Relaxed structures from a DFT study of these cases:
- the reaction O-H* + MoOCl4 → O-MoOCl3* + HCl at a full inhibitor layer of (dimethylamino)trimethylsilane (bound by SiMe3(NMe2) + H* → SiC3H9* + C2H7N; 2.7 per nm²), less one molecule per cell, on amorphous Al2O3 with 7.2 OH per nm²
- MoOCl4 adsorbed on a full inhibitor layer of (dimethylamino)trimethylsilane (bound by SiMe3(NMe2) + H* → SiC3H9* + C2H7N; 2.7 per nm²), less one molecule per cell, on amorphous Al2O3 with 7.2 OH per nm²
- the reaction O-[C3H9Si]* + MoOCl4 → O-MoOCl3* + [C3H9Si]Cl at a full inhibitor layer of (dimethylamino)trimethylsilane (bound by SiMe3(NMe2) + H* → SiC3H9* + C2H7N; 2.7 per nm²), less one molecule per cell, on amorphous Al2O3 with 7.2 OH per nm²
- the reaction O-[C3H9Si]* + MoOCl4 → O-MoCl4(O[C3H9Si])* at a full inhibitor layer of (dimethylamino)trimethylsilane (bound by SiMe3(NMe2) + H* → SiC3H9* + C2H7N; 2.7 per nm²) on amorphous Al2O3 with 7.2 OH per nm²
- the reaction O-H* + MoOCl4 → O-MoOCl3* + HCl at a full inhibitor layer of (dimethylamino)trimethylsilane (bound by SiMe3(NMe2) + H* → SiC3H9* + C2H7N; 2.7 per nm²) on amorphous Al2O3 with 7.2 OH per nm²
- MoOCl4 adsorbed on a full inhibitor layer of (dimethylamino)trimethylsilane (bound by SiMe3(NMe2) + H* → SiC3H9* + C2H7N; 2.7 per nm²) on amorphous Al2O3 with 7.2 OH per nm²

They can include metastable forms and reference structures, such as a clean host or a free molecule. Learned potentials proposed many of the starting structures, and made any amorphous part.

A slab (Al36C9Cl3H37MoO62Si3), relaxed in r2SCAN+rVV10 with the first 52 atoms held:
151
Lattice="10.3634 0 0 -0.0736 10.699 0 0 0 30" pbc="T T F"
H 0.559 4.656 6
H 9.607 0.713 6.199
H 5.632 10.403 6.731
O 0.467 5.129 6.829
O 9.748 10.666 6.761
H 9.216 6.821 7.071
O 5.081 10.394 7.52
H 5.85 3.325 7.611
H 1.074 0.032 7.696
O 8.667 6.339 7.703
O 9.895 2.857 7.856
O 7.309 9.059 7.923
O 7.394 1.112 8.008
O 5.21 2.731 8.013
O 2.407 3.369 8.13
Al 9.449 4.684 8.081
Al 1.776 5.05 8.104
O 2.843 6.349 8.106
Al 8.641 10.293 8.097
O 1.708 0.529 8.281
Al 1.059 2.227 8.485
Al 5.694 1.061 8.626
O 7.882 4.029 8.639
O 9.609 8.793 8.656
Al 8.473 2.212 8.85
Al 5.698 9.097 8.78
Al 8.071 7.672 8.858
O 3.776 9.044 9.201
Al 3.864 3.176 9.336
O 0.419 4.942 9.326
O 9.387 0.712 9.424
Al 3.141 7.388 9.432
O 4.031 1.361 9.509
O 6.329 7.542 9.528
Al 2.936 10.63 9.5
O 5.972 10.427 9.972
Al 6.879 4.149 10.114
O 0.801 2.328 10.245
O 5.134 4.168 10.174
Al 10.305 8.272 10.16
O 1.593 7.613 10.329
O 9.011 7.104 10.36
O 7.605 2.534 10.503
O 2.728 4.054 10.619
Al 0.226 0.58 10.739
O 4.096 6.629 10.674
Al 0.954 4.024 10.781
O 1.936 10.629 10.955
O 7.274 5.504 11.122
Al 5.875 6.843 11.183
O 9.971 9.604 11.252
Al 4.009 4.947 11.604
Al 5.925 10.107 11.626
Al 8.893 5.915 11.71
O 10.051 4.507 11.972
Al 8.005 1.834 12.098
Al 1.984 7.271 12.071
O 9.734 1.341 12.195
O 6.386 8.444 12.176
O 4.395 10.551 12.392
O 6.891 0.553 12.598
O 2.444 5.633 12.563
O 5.218 5.993 12.614
O 0.282 7.444 12.692
Al 2.591 10.401 12.746
O 4.533 3.607 12.766
Al 10.102 9.171 12.927
O 2.696 8.549 13.044
O 2.307 1.6 13.16
O 7.679 3.195 13.154
Al 0.556 1.394 13.528
O 8.594 5.919 13.51
O 0.828 10.361 13.592
Al 3.549 2.609 13.799
Al 6.056 3.371 13.784
Al 5.289 0.264 13.94
Al 9.538 4.239 13.859
Al 7.056 8.523 13.87
O 8.803 8.624 13.939
Al 2.194 5.439 14.299
Al 5.098 6.176 14.313
O 5.095 1.93 14.43
Al 9.937 7.011 14.434
O 10.247 2.647 14.513
O 0.488 5.425 14.543
O 3.503 10.241 14.644
O 3.45 6.619 14.813
O 6.47 7.16 14.803
O 6.297 9.855 14.774
O 2.805 3.857 14.853
O 6.014 4.754 14.883
Al 2.844 8.398 14.947
Al 7.601 5.694 15.109
O 1.007 8.014 15.197
O 8.546 4.225 15.432
H 3.319 0.025 15.461
O 7.972 1.296 15.69
H 2.501 3.461 15.697
Al 9.048 2.604 15.946
O 8.838 6.807 15.922
H 0.798 8.313 16.094
Al 7.154 10.561 16.181
H 8.488 7.649 16.286
H 0.135 10.394 16.499
O 3.269 8.625 16.637
Cl 2.839 1.607 16.757
O 8.007 9.297 16.982
O 5.74 0.308 17.192
H 3.425 5.557 17.213
H 5.108 6.104 17.212
Cl 5.409 3.432 17.412
H 0.71 5.298 17.374
O 9.734 2.552 17.506
C 0.296 10.1 17.543
H 1.173 9.454 17.589
C 4.161 6.14 17.76
H 1.874 4.123 18.027
Si 3.697 7.919 18.044
H 0.646 0.319 18.061
H 6.092 8.652 18.225
Mo 4.986 1.441 18.299
C 0.99 4.724 18.264
Si 9.069 9.416 18.255
H 8.016 5.027 18.384
H 9.637 6.969 18.383
H 4.334 5.649 18.721
Si 9.992 3.547 18.766
C 5.234 8.569 18.892
H 1.409 7.538 18.952
C 9.186 7.727 19.023
H 1.274 5.42 19.054
H 8.391 0.887 19.185
C 8.396 4.417 19.207
H 8.175 7.39 19.263
C 2.333 7.981 19.317
H 5.113 9.508 19.43
H 7.64 3.664 19.452
O 6.074 1.618 19.555
H 2.111 8.996 19.648
C 8.433 10.568 19.56
Cl 3.319 0.798 19.725
H 5.484 7.819 19.651
H 0.781 1.731 20.011
H 9.749 7.763 19.958
H 7.482 10.231 19.975
H 8.511 5.066 20.078
H 2.648 7.409 20.195
C 0.19 2.607 20.283
H 9.157 10.61 20.379
H 9.707 2.269 20.884
H 0.815 3.242 20.917

A slab (Al36C9H38O61Si3), relaxed in r2SCAN+rVV10 with the first 52 atoms held:
147
Lattice="10.3634 0 0 -0.0736 10.699 0 0 0 27.5" pbc="T T F"
H 0.559 4.656 6
H 9.607 0.713 6.199
H 5.632 10.403 6.731
O 0.467 5.129 6.829
O 9.748 10.666 6.761
H 9.216 6.821 7.071
O 5.081 10.394 7.52
H 5.85 3.325 7.611
H 1.074 0.032 7.696
O 8.667 6.339 7.703
O 9.895 2.857 7.856
O 7.309 9.059 7.923
O 7.394 1.112 8.008
O 5.21 2.731 8.013
O 2.407 3.369 8.13
Al 9.449 4.684 8.081
Al 1.776 5.05 8.104
O 2.843 6.349 8.106
Al 8.641 10.293 8.097
O 1.708 0.529 8.281
Al 1.059 2.227 8.485
Al 5.694 1.061 8.626
O 7.882 4.029 8.639
O 9.609 8.793 8.656
Al 8.473 2.212 8.85
Al 5.698 9.097 8.78
Al 8.071 7.672 8.858
O 3.776 9.044 9.201
Al 3.864 3.176 9.336
O 0.419 4.942 9.326
O 9.387 0.712 9.424
Al 3.141 7.388 9.432
O 4.031 1.361 9.509
O 6.329 7.542 9.528
Al 2.936 10.63 9.5
O 5.972 10.427 9.972
Al 6.879 4.149 10.114
O 0.801 2.328 10.245
O 5.134 4.168 10.174
Al 10.305 8.272 10.16
O 1.593 7.613 10.329
O 9.011 7.104 10.36
O 7.605 2.534 10.503
O 2.728 4.054 10.619
Al 0.226 0.58 10.739
O 4.096 6.629 10.674
Al 0.954 4.024 10.781
O 1.936 10.629 10.955
O 7.274 5.504 11.122
Al 5.875 6.843 11.183
O 9.971 9.604 11.252
Al 4.009 4.947 11.604
Al 5.878 10.118 11.639
Al 8.89 5.924 11.7
O 10.066 4.554 11.953
Al 8.002 1.814 12.093
Al 1.999 7.282 12.086
O 9.723 1.309 12.205
O 6.371 8.453 12.19
O 4.383 10.543 12.497
O 6.87 0.547 12.591
O 2.475 5.651 12.565
O 5.24 5.968 12.612
O 0.294 7.455 12.685
Al 2.548 10.396 12.702
O 4.487 3.602 12.811
Al 10.095 9.152 12.901
O 2.757 8.53 13.081
O 7.592 3.113 13.174
O 2.291 1.445 13.298
O 8.632 5.945 13.503
O 0.889 10.239 13.538
Al 0.368 1.226 13.723
Al 3.497 2.552 13.795
Al 6.006 3.343 13.814
Al 9.709 4.357 13.827
Al 7.078 8.523 13.865
Al 5.362 0.242 14.029
O 8.826 8.631 13.968
Al 2.262 5.4 14.303
Al 5.149 6.151 14.313
O 0.21 2.89 14.366
Al 9.971 7.061 14.45
O 5.048 1.913 14.501
O 0.559 5.527 14.539
O 2.576 3.715 14.807
O 6.508 7.153 14.78
O 6.602 9.985 14.803
O 9.411 0.845 14.948
H 1.618 3.344 14.851
O 6.038 4.728 14.932
O 3.514 6.546 14.861
O 3.832 10.037 14.893
Al 2.866 8.33 14.958
Al 7.652 5.642 15.087
O 1.022 8.029 15.217
O 8.641 4.173 15.335
Al 8.021 10.664 15.698
Al 9.221 2.525 15.76
H 3.766 10.269 15.831
O 8.868 6.766 15.934
H 0.944 8.092 16.179
O 7.585 1.621 16.272
H 8.563 7.599 16.341
O 3.067 8.428 16.709
O 8.435 9.503 16.904
H 6.983 1.883 16.971
H 0.647 5.564 17.065
O 10.107 2.592 17.232
H 6.239 7.933 17.225
H 2.081 4.629 17.527
H 5.242 10.63 17.471
H 1.199 9.657 17.564
H 0.572 0.587 17.659
H 5.308 6.49 17.68
C 1.124 5.021 17.885
C 5.533 7.526 17.951
Si 3.975 8.558 18.046
H 3.694 0.334 18.083
C 0.547 10.31 18.147
C 4.48 10.368 18.216
H 8.258 4.92 18.252
Si 9.197 9.617 18.367
Si 0.008 3.631 18.452
H 9.859 7.222 18.482
H 1.334 5.729 18.69
H 6.027 7.505 18.927
C 8.738 4.338 19.044
H 8.25 1.055 19.105
C 9.292 7.912 19.11
H 1.025 10.455 19.12
H 4.907 10.589 19.196
H 8.052 3.541 19.346
H 8.301 7.476 19.254
C 8.282 0.035 19.494
H 1.787 2.299 19.558
H 3.012 6.922 19.622
C 3.035 8.013 19.566
H 2.005 8.37 19.574
H 7.184 10.374 19.608
C 0.836 2.739 19.872
H 8.868 5.002 19.902
H 9.785 7.947 20.085
H 0.211 1.932 20.259
H 8.731 0.078 20.49
H 3.526 8.376 20.473
H 1.043 3.427 20.696

A slab (Al36C9Cl4H38MoO62Si3), relaxed in r2SCAN+rVV10 with the first 52 atoms held:
153
Lattice="10.3634 0 0 -0.0736 10.699 0 0 0 30" pbc="T T F"
H 0.559 4.656 6
H 9.607 0.713 6.199
H 5.632 10.403 6.731
O 0.467 5.129 6.829
O 9.748 10.666 6.761
H 9.216 6.821 7.071
O 5.081 10.394 7.52
H 5.85 3.325 7.611
H 1.074 0.032 7.696
O 8.667 6.339 7.703
O 9.895 2.857 7.856
O 7.309 9.059 7.923
O 7.394 1.112 8.008
O 5.21 2.731 8.013
O 2.407 3.369 8.13
Al 9.449 4.684 8.081
Al 1.776 5.05 8.104
O 2.843 6.349 8.106
Al 8.641 10.293 8.097
O 1.708 0.529 8.281
Al 1.059 2.227 8.485
Al 5.694 1.061 8.626
O 7.882 4.029 8.639
O 9.609 8.793 8.656
Al 8.473 2.212 8.85
Al 5.698 9.097 8.78
Al 8.071 7.672 8.858
O 3.776 9.044 9.201
Al 3.864 3.176 9.336
O 0.419 4.942 9.326
O 9.387 0.712 9.424
Al 3.141 7.388 9.432
O 4.031 1.361 9.509
O 6.329 7.542 9.528
Al 2.936 10.63 9.5
O 5.972 10.427 9.972
Al 6.879 4.149 10.114
O 0.801 2.328 10.245
O 5.134 4.168 10.174
Al 10.305 8.272 10.16
O 1.593 7.613 10.329
O 9.011 7.104 10.36
O 7.605 2.534 10.503
O 2.728 4.054 10.619
Al 0.226 0.58 10.739
O 4.096 6.629 10.674
Al 0.954 4.024 10.781
O 1.936 10.629 10.955
O 7.274 5.504 11.122
Al 5.875 6.843 11.183
O 9.971 9.604 11.252
Al 4.009 4.947 11.604
Al 5.883 10.126 11.636
Al 8.894 5.925 11.702
O 10.066 4.552 11.954
Al 8.022 1.814 12.092
Al 1.995 7.285 12.083
O 9.735 1.294 12.225
O 6.366 8.454 12.184
O 4.382 10.552 12.488
O 6.882 0.555 12.573
O 2.478 5.652 12.569
O 5.236 5.964 12.617
O 0.281 7.449 12.678
Al 2.547 10.407 12.691
O 4.512 3.569 12.757
Al 10.101 9.157 12.907
O 2.742 8.546 13.066
O 7.632 3.103 13.208
O 2.29 1.475 13.276
O 8.624 5.923 13.514
O 0.901 10.244 13.541
Al 0.398 1.229 13.755
Al 3.523 2.547 13.776
Al 6.014 3.354 13.778
Al 9.706 4.35 13.833
Al 7.071 8.524 13.853
Al 5.344 0.239 14.024
O 8.819 8.631 13.966
Al 2.257 5.443 14.308
Al 5.136 6.163 14.32
O 0.113 2.864 14.38
Al 9.958 7.053 14.449
O 5.08 1.916 14.486
O 0.554 5.524 14.523
O 2.849 3.844 14.818
O 3.503 6.615 14.847
O 6.506 7.158 14.775
O 6.59 9.994 14.77
O 6.04 4.729 14.908
O 3.829 10.034 14.89
O 9.445 0.778 15.032
Al 2.831 8.369 14.958
Al 7.643 5.64 15.097
O 0.986 8.039 15.196
O 8.64 4.179 15.41
H 2.359 3.467 15.574
Al 9.184 2.502 15.677
Al 7.986 10.637 15.705
H 3.701 10.324 15.807
O 8.848 6.774 15.942
H 0.91 8.15 16.156
O 7.626 1.62 16.311
H 8.508 7.622 16.287
Cl 2.299 1.524 16.614
H 6.84 1.974 16.733
O 2.942 8.493 16.724
O 8.189 9.424 16.91
H 5.864 7.023 17.096
O 10.119 2.537 17.318
H 4.432 5.975 17.271
Cl 1.38 4.94 17.406
H 5.648 9.984 17.522
C 5.014 6.776 17.736
H 0.698 9.355 17.934
Si 3.901 8.265 18.013
H 0.058 7.704 18.097
H 4.225 0.008 18.161
C 4.85 9.869 18.262
Mo 1.133 2.806 18.394
H 8.262 4.75 18.363
C 0.019 8.72 18.507
Si 8.623 9.306 18.488
H 5.401 6.385 18.677
H 8.882 1.068 18.865
H 7.629 3.227 19.011
H 7.777 7.02 18.964
Cl 3.337 3.272 19.117
C 7.924 4.245 19.273
H 5.298 9.952 19.254
C 8.396 0.23 19.362
H 7.323 0.436 19.404
C 7.643 8.01 19.401
H 6.578 8.223 19.439
H 2.317 7.072 19.533
H 0.415 8.666 19.521
Cl 1.308 0.846 19.598
H 7.036 4.763 19.644
C 3.011 7.91 19.621
O 0.243 3.52 19.79
H 2.475 8.777 20.007
H 10.141 6.503 20.271
H 8.774 0.178 20.385
H 3.768 7.633 20.361
H 8.013 7.972 20.43
Si 9.26 4.211 20.559
C 9.894 5.861 21.117
H 8.593 2.1 21.646
H 0.432 5.725 21.717
H 9.149 6.373 21.729
C 8.852 3.102 21.988
H 7.993 3.504 22.533
H 9.691 3.027 22.682

A slab (Al36C9Cl4H38MoO62Si3), relaxed in r2SCAN+rVV10 with the first 52 atoms held:
153
Lattice="10.3634 0 0 -0.0736 10.699 0 0 0 30" pbc="T T F"
H 0.559 4.656 6
H 9.607 0.713 6.199
H 5.632 10.403 6.731
O 0.467 5.129 6.829
O 9.748 10.666 6.761
H 9.216 6.821 7.071
O 5.081 10.394 7.52
H 5.85 3.325 7.611
H 1.074 0.032 7.696
O 8.667 6.339 7.703
O 9.895 2.857 7.856
O 7.309 9.059 7.923
O 7.394 1.112 8.008
O 5.21 2.731 8.013
O 2.407 3.369 8.13
Al 9.449 4.684 8.081
Al 1.776 5.05 8.104
O 2.843 6.349 8.106
Al 8.641 10.293 8.097
O 1.708 0.529 8.281
Al 1.059 2.227 8.485
Al 5.694 1.061 8.626
O 7.882 4.029 8.639
O 9.609 8.793 8.656
Al 8.473 2.212 8.85
Al 5.698 9.097 8.78
Al 8.071 7.672 8.858
O 3.776 9.044 9.201
Al 3.864 3.176 9.336
O 0.419 4.942 9.326
O 9.387 0.712 9.424
Al 3.141 7.388 9.432
O 4.031 1.361 9.509
O 6.329 7.542 9.528
Al 2.936 10.63 9.5
O 5.972 10.427 9.972
Al 6.879 4.149 10.114
O 0.801 2.328 10.245
O 5.134 4.168 10.174
Al 10.305 8.272 10.16
O 1.593 7.613 10.329
O 9.011 7.104 10.36
O 7.605 2.534 10.503
O 2.728 4.054 10.619
Al 0.226 0.58 10.739
O 4.096 6.629 10.674
Al 0.954 4.024 10.781
O 1.936 10.629 10.955
O 7.274 5.504 11.122
Al 5.875 6.843 11.183
O 9.971 9.604 11.252
Al 4.009 4.947 11.604
Al 5.884 10.124 11.636
Al 8.894 5.924 11.702
O 10.068 4.553 11.955
Al 8.021 1.814 12.092
Al 1.994 7.286 12.083
O 9.735 1.294 12.225
O 6.367 8.453 12.183
O 4.383 10.552 12.486
O 6.883 0.553 12.574
O 2.478 5.653 12.57
O 5.236 5.964 12.617
O 0.282 7.451 12.68
Al 2.548 10.407 12.692
O 4.51 3.569 12.756
Al 10.101 9.158 12.907
O 2.743 8.545 13.066
O 7.627 3.102 13.207
O 2.288 1.477 13.273
O 8.625 5.924 13.514
O 0.901 10.245 13.542
Al 0.398 1.23 13.752
Al 3.52 2.549 13.777
Al 6.011 3.355 13.777
Al 9.712 4.353 13.836
Al 7.071 8.525 13.854
Al 5.342 0.24 14.023
O 8.819 8.632 13.966
Al 2.259 5.447 14.308
Al 5.136 6.164 14.32
O 0.115 2.865 14.379
Al 9.957 7.056 14.45
O 5.078 1.917 14.486
O 0.556 5.527 14.525
O 2.854 3.849 14.822
O 3.504 6.619 14.848
O 6.506 7.158 14.775
O 6.586 9.994 14.772
O 6.04 4.729 14.908
O 3.82 10.041 14.885
O 9.441 0.779 15.027
Al 2.83 8.372 14.957
Al 7.643 5.639 15.095
O 0.985 8.042 15.196
O 8.642 4.179 15.409
H 2.381 3.478 15.59
Al 9.185 2.501 15.676
Al 7.984 10.638 15.704
H 3.685 10.339 15.799
O 8.848 6.774 15.941
H 0.91 8.152 16.157
O 7.625 1.62 16.313
H 8.507 7.623 16.285
Cl 2.313 1.529 16.612
H 6.837 1.974 16.732
O 2.94 8.499 16.725
O 8.193 9.425 16.908
H 5.846 7.007 17.083
O 10.121 2.522 17.314
H 4.408 5.972 17.283
Cl 1.368 4.926 17.417
H 5.66 9.976 17.52
C 5.001 6.772 17.735
H 0.706 9.332 17.932
Si 3.9 8.27 18.013
H 0.052 7.685 18.089
H 4.24 0.014 18.151
H 8.29 4.744 18.32
C 4.859 9.87 18.257
Mo 1.129 2.787 18.398
C 0.02 8.701 18.502
Si 8.627 9.297 18.486
H 5.397 6.387 18.675
H 8.881 1.06 18.866
H 7.774 7.014 18.94
H 7.625 3.23 18.959
Cl 3.326 3.269 19.135
C 7.927 4.245 19.224
H 5.304 9.952 19.25
C 8.409 0.218 19.37
H 7.336 0.418 19.436
C 7.643 7.999 19.388
H 6.579 8.216 19.428
H 2.324 7.077 19.538
H 0.413 8.64 19.517
Cl 1.319 0.821 19.582
H 7.039 4.775 19.577
C 3.014 7.919 19.622
O 0.224 3.485 19.791
H 2.476 8.784 20.009
H 10.163 6.471 20.257
H 8.809 0.165 20.386
H 3.775 7.647 20.362
H 8.012 7.948 20.416
Si 9.238 4.195 20.536
C 9.892 5.835 21.1
H 8.478 2.111 21.614
H 0.419 5.684 21.714
H 9.147 6.361 21.701
C 8.784 3.099 21.96
H 7.947 3.537 22.51
H 9.62 2.982 22.652

A slab (Al36C6Cl4H30MoO62Si2), relaxed in r2SCAN+rVV10 with the first 52 atoms held:
141
Lattice="10.3634 0 0 -0.0736 10.699 0 0 0 27.5" pbc="T T F"
H 0.559 4.656 6
H 9.607 0.713 6.199
H 5.632 10.403 6.731
O 0.467 5.129 6.829
O 9.748 10.666 6.761
H 9.216 6.821 7.071
O 5.081 10.394 7.52
H 5.85 3.325 7.611
H 1.074 0.032 7.696
O 8.667 6.339 7.703
O 9.895 2.857 7.856
O 7.309 9.059 7.923
O 7.394 1.112 8.008
O 5.21 2.731 8.013
O 2.407 3.369 8.13
Al 9.449 4.684 8.081
Al 1.776 5.05 8.104
O 2.843 6.349 8.106
Al 8.641 10.293 8.097
O 1.708 0.529 8.281
Al 1.059 2.227 8.485
Al 5.694 1.061 8.626
O 7.882 4.029 8.639
O 9.609 8.793 8.656
Al 8.473 2.212 8.85
Al 5.698 9.097 8.78
Al 8.071 7.672 8.858
O 3.776 9.044 9.201
Al 3.864 3.176 9.336
O 0.419 4.942 9.326
O 9.387 0.712 9.424
Al 3.141 7.388 9.432
O 4.031 1.361 9.509
O 6.329 7.542 9.528
Al 2.936 10.63 9.5
O 5.972 10.427 9.972
Al 6.879 4.149 10.114
O 0.801 2.328 10.245
O 5.134 4.168 10.174
Al 10.305 8.272 10.16
O 1.593 7.613 10.329
O 9.011 7.104 10.36
O 7.605 2.534 10.503
O 2.728 4.054 10.619
Al 0.226 0.58 10.739
O 4.096 6.629 10.674
Al 0.954 4.024 10.781
O 1.936 10.629 10.955
O 7.274 5.504 11.122
Al 5.875 6.843 11.183
O 9.971 9.604 11.252
Al 4.009 4.947 11.604
Al 5.881 10.12 11.642
Al 8.891 5.929 11.706
O 10.069 4.554 11.958
Al 8.006 1.814 12.089
Al 1.992 7.283 12.082
O 9.729 1.315 12.202
O 6.37 8.449 12.192
O 4.38 10.542 12.499
O 6.875 0.552 12.58
O 2.475 5.654 12.56
O 5.233 5.976 12.622
O 0.282 7.441 12.676
Al 2.545 10.396 12.69
O 4.493 3.598 12.8
Al 10.093 9.142 12.904
O 2.749 8.531 13.075
O 7.605 3.115 13.172
O 2.293 1.442 13.293
O 8.628 5.937 13.513
O 0.888 10.237 13.528
Al 0.373 1.222 13.715
Al 3.503 2.548 13.785
Al 6.012 3.335 13.803
Al 9.711 4.353 13.827
Al 7.068 8.508 13.872
Al 5.343 0.231 14.042
O 8.819 8.621 13.969
Al 2.262 5.401 14.29
Al 5.143 6.149 14.328
O 0.221 2.885 14.373
O 5.05 1.912 14.494
O 0.563 5.529 14.547
Al 9.959 7.053 14.459
H 1.607 3.34 14.807
O 2.573 3.717 14.781
O 6.501 7.145 14.808
O 6.599 9.981 14.782
O 9.412 0.83 14.931
O 6.039 4.717 14.923
O 3.497 6.553 14.878
Al 2.853 8.347 14.95
O 3.855 10.022 14.908
Al 7.65 5.626 15.105
O 0.99 8.053 15.196
O 8.652 4.157 15.33
Al 8.01 10.66 15.674
Al 9.21 2.504 15.752
O 8.862 6.758 15.947
H 3.859 10.127 15.876
H 0.822 8.384 16.089
O 7.575 1.617 16.231
H 8.539 7.598 16.325
O 3.077 8.6 16.693
H 6.943 1.876 16.907
O 8.391 9.49 16.882
H 3.072 2.526 17.01
H 1.416 5.072 17.032
O 10.071 2.496 17.243
H 2.193 1.013 17.297
H 2.945 7.887 17.318
C 2.469 1.977 17.736
Cl 4.904 5.683 17.956
C 1.232 4.782 18.069
Si 0.921 2.937 18.217
O 5.514 2.57 18.319
Cl 7.83 4.531 18.271
H 0.703 10.08 18.288
H 0.358 5.346 18.408
H 0.479 8.331 18.428
Si 8.658 9.493 18.506
H 3.093 1.771 18.608
H 2.094 5.08 18.673
H 8.545 1.252 18.839
H 8.143 7.102 18.847
C 0.129 9.302 18.797
H 6.688 8.092 19.004
H 6.993 0.432 19.126
Mo 5.813 3.963 19.173
C 7.753 8.041 19.242
C 8.076 0.365 19.27
H 0.381 9.345 19.86
C 0.48 2.542 19.988
H 0.354 1.468 20.138
H 8.261 0.379 20.347
H 9.903 3.027 20.27
H 7.858 8.013 20.329
Cl 3.98 4.13 20.538
H 1.256 2.886 20.675
Cl 6.981 3.355 21.038

A slab (Al36C6Cl4H30MoO62Si2), relaxed in r2SCAN+rVV10 with the first 52 atoms held:
141
Lattice="10.3634 0 0 -0.0736 10.699 0 0 0 27.5" pbc="T T F"
H 0.559 4.656 6
H 9.607 0.713 6.199
H 5.632 10.403 6.731
O 0.467 5.129 6.829
O 9.748 10.666 6.761
H 9.216 6.821 7.071
O 5.081 10.394 7.52
H 5.85 3.325 7.611
H 1.074 0.032 7.696
O 8.667 6.339 7.703
O 9.895 2.857 7.856
O 7.309 9.059 7.923
O 7.394 1.112 8.008
O 5.21 2.731 8.013
O 2.407 3.369 8.13
Al 9.449 4.684 8.081
Al 1.776 5.05 8.104
O 2.843 6.349 8.106
Al 8.641 10.293 8.097
O 1.708 0.529 8.281
Al 1.059 2.227 8.485
Al 5.694 1.061 8.626
O 7.882 4.029 8.639
O 9.609 8.793 8.656
Al 8.473 2.212 8.85
Al 5.698 9.097 8.78
Al 8.071 7.672 8.858
O 3.776 9.044 9.201
Al 3.864 3.176 9.336
O 0.419 4.942 9.326
O 9.387 0.712 9.424
Al 3.141 7.388 9.432
O 4.031 1.361 9.509
O 6.329 7.542 9.528
Al 2.936 10.63 9.5
O 5.972 10.427 9.972
Al 6.879 4.149 10.114
O 0.801 2.328 10.245
O 5.134 4.168 10.174
Al 10.305 8.272 10.16
O 1.593 7.613 10.329
O 9.011 7.104 10.36
O 7.605 2.534 10.503
O 2.728 4.054 10.619
Al 0.226 0.58 10.739
O 4.096 6.629 10.674
Al 0.954 4.024 10.781
O 1.936 10.629 10.955
O 7.274 5.504 11.122
Al 5.875 6.843 11.183
O 9.971 9.604 11.252
Al 4.009 4.947 11.604
Al 5.883 10.124 11.643
Al 8.891 5.928 11.704
O 10.064 4.555 11.951
Al 8.013 1.815 12.09
Al 1.996 7.277 12.081
O 9.732 1.309 12.205
O 6.37 8.455 12.195
O 4.385 10.545 12.509
O 6.88 0.554 12.582
O 2.477 5.648 12.565
O 5.235 5.974 12.618
O 0.286 7.441 12.672
Al 2.55 10.396 12.687
O 4.494 3.596 12.805
Al 10.101 9.143 12.902
O 2.757 8.528 13.071
O 7.617 3.119 13.176
O 2.305 1.44 13.305
O 8.624 5.936 13.51
O 0.898 10.236 13.521
Al 0.384 1.223 13.719
Al 3.511 2.548 13.8
Al 6.02 3.339 13.799
Al 9.696 4.351 13.825
Al 7.076 8.52 13.873
O 8.826 8.621 13.964
Al 5.357 0.229 14.051
Al 2.257 5.391 14.3
Al 5.145 6.152 14.322
O 0.213 2.891 14.352
Al 9.961 7.053 14.448
O 5.066 1.913 14.501
O 0.556 5.526 14.535
H 1.624 3.337 14.848
O 2.581 3.71 14.806
O 6.502 7.154 14.798
O 6.627 9.995 14.798
O 6.043 4.723 14.913
O 3.5 6.542 14.873
Al 2.864 8.335 14.94
O 3.886 9.999 14.923
O 9.455 0.828 14.96
Al 7.649 5.634 15.109
O 0.997 8.055 15.183
O 8.649 4.164 15.358
Al 8.045 10.661 15.692
Al 9.261 2.515 15.765
O 8.865 6.764 15.941
H 3.917 10.065 15.894
H 0.826 8.387 16.074
O 7.647 1.614 16.289
H 8.557 7.603 16.335
O 3.1 8.542 16.691
H 6.962 1.935 16.882
O 8.459 9.477 16.882
H 0.589 5.63 17.068
O 10.216 2.578 17.203
H 3.001 7.775 17.257
H 2.105 4.778 17.428
Cl 5.102 3.18 17.725
C 1.141 5.093 17.842
H 0.638 0.367 17.896
Cl 5.828 6.249 17.891
H 1.137 9.387 17.933
H 8.323 4.745 18.277
Si 0.142 3.613 18.416
Si 9.036 9.584 18.424
C 0.464 10.106 18.41
H 9.402 7.136 18.633
H 1.34 5.779 18.671
H 8.27 1.143 18.952
C 8.86 4.232 19.082
C 8.875 7.902 19.206
H 7.823 7.606 19.266
H 6.959 10.624 19.301
C 8.102 0.146 19.364
H 1.986 2.292 19.419
H 8.266 3.384 19.434
H 0.822 10.238 19.435
Mo 5.287 4.672 19.49
C 1.061 2.741 19.79
O 3.704 4.995 19.818
H 8.973 4.933 19.911
H 0.457 1.941 20.224
H 9.28 7.898 20.222
H 8.375 0.176 20.422
H 1.323 3.438 20.59
Cl 5.757 2.859 20.796
Cl 6.356 5.974 21.023
